Relaxed structures: Ge/AlAs0.4375P0.5625 on GaAs(110)

Each layer is strained to the substrate's lattice, and an alloy is one quasirandom cell.

A superlattice of the two layers (Al32As14Ge64P18), relaxed in r2SCAN:
128
Lattice="7.9917 0 0 0 11.302 0 0 0 31.5296" pbc="T T T"
Ge 1.997 4.258 0.926
Ge 5.995 4.26 0.931
Ge 1.996 9.903 0.932
Ge 5.996 9.905 0.922
Ge -0.001 0.035 0.993
Ge 3.996 0.032 0.98
Ge 3.998 5.684 1.004
Ge 7.989 5.688 0.998
Ge 3.994 1.513 2.949
Ge 0.001 1.513 2.958
Ge 1.998 2.936 2.979
Ge 5.994 2.931 2.98
Ge 0.001 7.171 2.959
Ge 3.995 7.17 2.961
Ge 1.998 8.593 2.992
Ge 5.993 8.589 2.98
Ge 0 0.095 4.961
Ge 3.996 0.096 4.958
Ge 1.998 4.33 4.983
Ge 5.993 4.329 4.985
Ge 0 5.745 4.958
Ge 3.996 5.745 4.96
Ge 1.998 9.984 4.994
Ge 5.994 9.983 4.984
Ge -0.001 1.508 6.963
Ge 3.996 1.508 6.963
Ge 1.998 2.921 6.982
Ge 5.994 2.922 6.987
Ge -0.001 7.156 6.963
Ge 3.996 7.156 6.962
Ge 1.998 8.57 6.988
Ge 5.993 8.571 6.982
Ge 0 0.097 8.963
Ge 3.996 0.098 8.967
Ge 1.998 4.332 8.982
Ge 5.993 4.331 8.991
Ge 0 5.747 8.965
Ge 3.996 5.747 8.964
Ge 1.998 9.986 8.983
Ge 5.994 9.986 8.98
Ge 0.001 1.506 10.962
Ge 3.995 1.506 10.972
Ge 1.998 2.922 10.984
Ge 5.994 2.919 10.998
Ge 0 7.163 10.959
Ge 3.995 7.162 10.957
Ge 1.998 8.578 10.984
Ge 5.993 8.575 10.981
Ge 3.998 0.109 12.98
Ge 7.989 0.112 12.966
Ge 1.997 4.35 12.978
Ge 5.995 4.351 12.994
Ge 0 5.767 12.961
Ge 3.996 5.763 12.955
Ge 1.997 9.994 12.987
Ge 5.995 9.997 12.98
Ge 1.999 2.856 14.921
Ge 2.001 8.494 14.929
Ge 5.991 8.51 14.926
Ge 3.999 1.455 15.023
Ge 7.988 1.455 15.006
Ge 5.993 2.882 14.965
Ge 4.004 7.085 15.003
Ge 7.983 7.084 15.016
Al 4.049 5.571 16.946
Al 3.997 0.012 17.019
As 2.005 4.183 16.994
P 5.985 4.166 16.979
Al 7.937 5.558 16.958
As 2.007 9.852 16.983
As 5.985 9.856 16.997
Al 0 11.271 16.964
Al 5.953 2.774 18.931
Al 1.998 8.356 18.921
P 4.013 1.363 18.986
As 7.977 1.365 18.973
Al 2.041 2.725 18.981
As 4.012 6.957 18.967
As 7.975 6.958 18.968
Al 5.993 8.407 18.98
P 2.005 4.153 20.886
P 5.988 4.153 20.884
Al 3.999 5.504 20.934
Al 7.989 5.497 20.928
As 2.005 9.827 20.874
P 5.986 9.825 20.888
Al 4.044 11.241 20.899
Al 7.943 11.206 20.932
P 4.009 1.365 22.806
P 7.978 1.364 22.805
Al 2 2.69 22.76
Al 5.992 2.732 22.798
P 4.01 6.969 22.804
P 7.977 6.967 22.804
Al 2.003 8.302 22.796
Al 5.988 8.345 22.76
As 2.004 4.158 24.722
P 5.987 4.156 24.712
Al 7.942 5.546 24.713
Al 4.044 5.555 24.707
As 2.006 9.829 24.714
As 5.986 9.829 24.719
Al 3.998 11.289 24.744
Al 7.99 11.254 24.71
P 4.012 1.366 26.701
As 7.978 1.368 26.712
Al 2.041 2.741 26.724
Al 5.953 2.785 26.667
As 4.011 6.967 26.715
As 7.976 6.967 26.713
Al 1.998 8.379 26.679
Al 5.994 8.426 26.726
P 2.006 4.146 28.632
P 5.986 4.146 28.614
As 2.007 9.83 28.63
P 5.984 9.826 28.633
Al 4.041 11.235 28.625
Al 3.998 5.495 28.686
Al 7.99 5.483 28.673
Al 7.946 11.195 28.677
P 4.003 1.364 30.53
P 7.984 1.362 30.547
Al 1.998 2.711 30.527
Al 5.993 2.725 30.525
P 4.003 6.986 30.546
P 7.985 6.983 30.532
Al 5.991 8.364 30.521
Al 2 8.326 30.563
